Relaxed surfaces of CeNBiTe2 (P4/nmm)

Miller indices refer to the conventional cell with roughly a = 4.2 Å, c = 16.4 Å. A slab's termination, or an adsorbate's site, needn't be the most stable one. Unless it was free, the lattice is the bulk crystal's, which may come from another functional.

A (001) slab (2 Bi, 2 Ce, 2 N and 4 Te atoms), relaxed in r2SCAN:
10
Lattice="4.1868 0 0 0 4.1868 0 0 0 28.7882" pbc="T T F"
Te 1.047 1.047 7.752
Bi 3.14 3.14 8.666
Te 3.14 3.14 11.543
Ce 1.047 1.047 13.351
N 3.14 1.047 14.394
N 1.047 3.14 14.394
Ce 3.14 3.14 15.437
Te 1.047 1.047 17.246
Bi 1.047 1.047 20.122
Te 3.14 3.14 21.036
